Relaxed crystal structures

Li5Nb5W3O24 (R3), relaxed in r2SCAN:
{"group": "R3", "cell": {"a": 10.271, "c": 13.795}, "sites": [["Li", "3a", 0, 0, 0.28], ["Li", "9b", 0.5009, 0.0051, 0.2731], ["Li", "3a", 0, 0, 0.7775], ["Nb", "3a", 0, 0, 0.4971], ["Nb", "9b", 0.5087, 0.0108, 0.494], ["Nb", "3a", 0, 0, 0.9876], ["W", "9b", 0.4987, -0.0005, 0.9922], ["O", "9b", 0.9577, 0.8228, 0.0528], ["O", "9b", 0.4651, 0.8329, 0.0566], ["O", "9b", 0.9666, 0.3322, 0.0542], ["O", "9b", 0.4752, 0.3355, 0.0567], ["O", "9b", 0.17, 0.0228, 0.5618], ["O", "9b", 0.6725, 0.0245, 0.5626], ["O", "9b", 0.1694, 0.5246, 0.5509], ["O", "9b", 0.6713, 0.5216, 0.5628]]}

Li5Ta5W3O24 (R3), relaxed in r2SCAN:
{"group": "R3", "cell": {"a": 10.266, "c": 13.725}, "sites": [["Li", "3a", 0, 0, 0.277], ["Li", "9b", 0.5012, 0.005, 0.2711], ["Li", "3a", 0, 0, 0.7752], ["Ta", "3a", 0, 0, 0.4946], ["Ta", "9b", 0.5092, 0.0109, 0.4911], ["Ta", "3a", 0, 0, 0.9836], ["W", "9b", 0.4983, -0.0007, 0.9907], ["O", "9b", 0.958, 0.8233, 0.0539], ["O", "9b", 0.4637, 0.8326, 0.0577], ["O", "9b", 0.9651, 0.3322, 0.0559], ["O", "9b", 0.4735, 0.3351, 0.058], ["O", "9b", 0.17, 0.0233, 0.5628], ["O", "9b", 0.6724, 0.0251, 0.5634], ["O", "9b", 0.1705, 0.5252, 0.5522], ["O", "9b", 0.671, 0.5226, 0.5635]]}

NaNbWO6 (R3), relaxed in r2SCAN:
{"group": "R3", "cell": {"a": 5.417, "c": 13.553}, "sites": [["Na", "3a", 0, 0, 0.265], ["Nb", "3a", 0, 0, 0.5105], ["W", "3a", 0, 0, 0.0075], ["O", "9b", 0.1152, 0.3304, 0.0738], ["O", "9b", 0.6592, 0.8917, 0.5776]]}

MgNb2W2O12 (R3), relaxed in r2SCAN:
{"group": "R3", "cell": {"a": 5.189, "c": 27.349}, "sites": [["Mg", "3a", 0, 0, 0.139], ["Nb", "3a", 0, 0, 0.2524], ["Nb", "3a", 0, 0, 0.7433], ["W", "3a", 0, 0, 0.9963], ["W", "3a", 0, 0, 0.4957], ["O", "9b", 0.9261, 0.6711, 0.032], ["O", "9b", 0.9135, 0.6599, 0.5275], ["O", "9b", 0.3441, 0.0751, 0.2834], ["O", "9b", 0.3392, 0.0438, 0.7817]]}

Li5Nb5W3O24 (R3), relaxed in r2SCAN:
{"group": "R3", "cell": {"a": 5.143, "c": 55.072}, "sites": [["Li", "3a", 0, 0, 0.07], ["Li", "3a", 0, 0, 0.3202], ["Li", "3a", 0, 0, 0.5704], ["Li", "3a", 0, 0, 0.8206], ["Li", "3a", 0, 0, 0.6946], ["Nb", "3a", 0, 0, 0.9988], ["Nb", "3a", 0, 0, 0.1256], ["Nb", "3a", 0, 0, 0.3743], ["Nb", "3a", 0, 0, 0.6254], ["Nb", "3a", 0, 0, 0.8755], ["W", "3a", 0, 0, 0.2491], ["W", "3a", 0, 0, 0.4992], ["W", "3a", 0, 0, 0.7495], ["O", "9b", 0.0483, 0.3413, 0.0162], ["O", "9b", 0.0759, 0.3368, 0.265], ["O", "9b", 0.0768, 0.3368, 0.5151], ["O", "9b", 0.0768, 0.3381, 0.7651], ["O", "9b", 0.659, 0.9523, 0.1416], ["O", "9b", 0.6521, 0.9439, 0.3911], ["O", "9b", 0.6659, 0.9648, 0.6417], ["O", "9b", 0.659, 0.9522, 0.8915]]}

Li5Nb5W3O24 (P1), relaxed in r2SCAN:
{"group": "P1", "cell": {"a": 7.507, "b": 7.485, "c": 7.517, "alpha": 86.43, "beta": 86.57, "gamma": 86.58}, "sites": [["Li", "1a", 0.277, 0.277, 0.277], ["Li", "1a", 0.7843, 0.7833, 0.2779], ["Li", "1a", 0.2721, 0.777, 0.7786], ["Li", "1a", 0.7789, 0.2678, 0.7791], ["Li", "1a", 0.2753, 0.2679, 0.7806], ["Nb", "1a", 0.5059, 0.4972, 0.4958], ["Nb", "1a", 1.0029, 0.9983, 0.4908], ["Nb", "1a", 0.4904, 0.9926, 1.0068], ["Nb", "1a", 0.9932, 0.4924, 1.0035], ["Nb", "1a", 0.989, 0.9886, 0.99], ["W", "1a", 0.4944, 0.4904, 0.9944], ["W", "1a", 1.0003, 0.4943, 0.4933], ["W", "1a", 0.4961, 0.9913, 0.4988], ["O", "1a", 0.0156, 0.9249, 0.2315], ["O", "1a", 0.2329, 0.0269, 0.9168], ["O", "1a", 0.9226, 0.2327, 0.0114], ["O", "1a", 0.5215, 0.424, 0.227], ["O", "1a", 0.2305, 0.524, 0.4238], ["O", "1a", 0.4215, 0.2259, 0.5346], ["O", "1a", 0.0382, 0.4185, 0.7229], ["O", "1a", 0.7237, 0.0249, 0.4263], ["O", "1a", 0.4211, 0.7221, 0.0196], ["O", "1a", 0.5265, 0.9228, 0.7268], ["O", "1a", 0.7239, 0.5217, 0.9247], ["O", "1a", 0.9283, 0.7232, 0.5254], ["O", "1a", 0.7382, 0.4168, 0.5427], ["O", "1a", 0.5434, 0.7342, 0.419], ["O", "1a", 0.4155, 0.5302, 0.7326], ["O", "1a", 0.2375, 0.9165, 0.5412], ["O", "1a", 0.5312, 0.2327, 0.9149], ["O", "1a", 0.9186, 0.5403, 0.2374], ["O", "1a", 0.7246, 0.9114, 0.0424], ["O", "1a", 0.0409, 0.7242, 0.9133], ["O", "1a", 0.9145, 0.0395, 0.723], ["O", "1a", 0.2352, 0.4097, 0.0337], ["O", "1a", 0.0452, 0.2368, 0.4148], ["O", "1a", 0.4154, 0.0424, 0.2396]]}
